Relaxed crystal structures

MnFe4Rh2 (I4/mmm), relaxed in r2SCAN:
{"group": "I4/mmm", "cell": {"a": 2.955, "c": 20.763}, "sites": [["Mn", "2a", 0, 0, 0], ["Fe", "4e", 0, 0, 0.148], ["Fe", "4e", 0, 0, 0.2827], ["Rh", "4e", 0, 0, 0.4222]]}
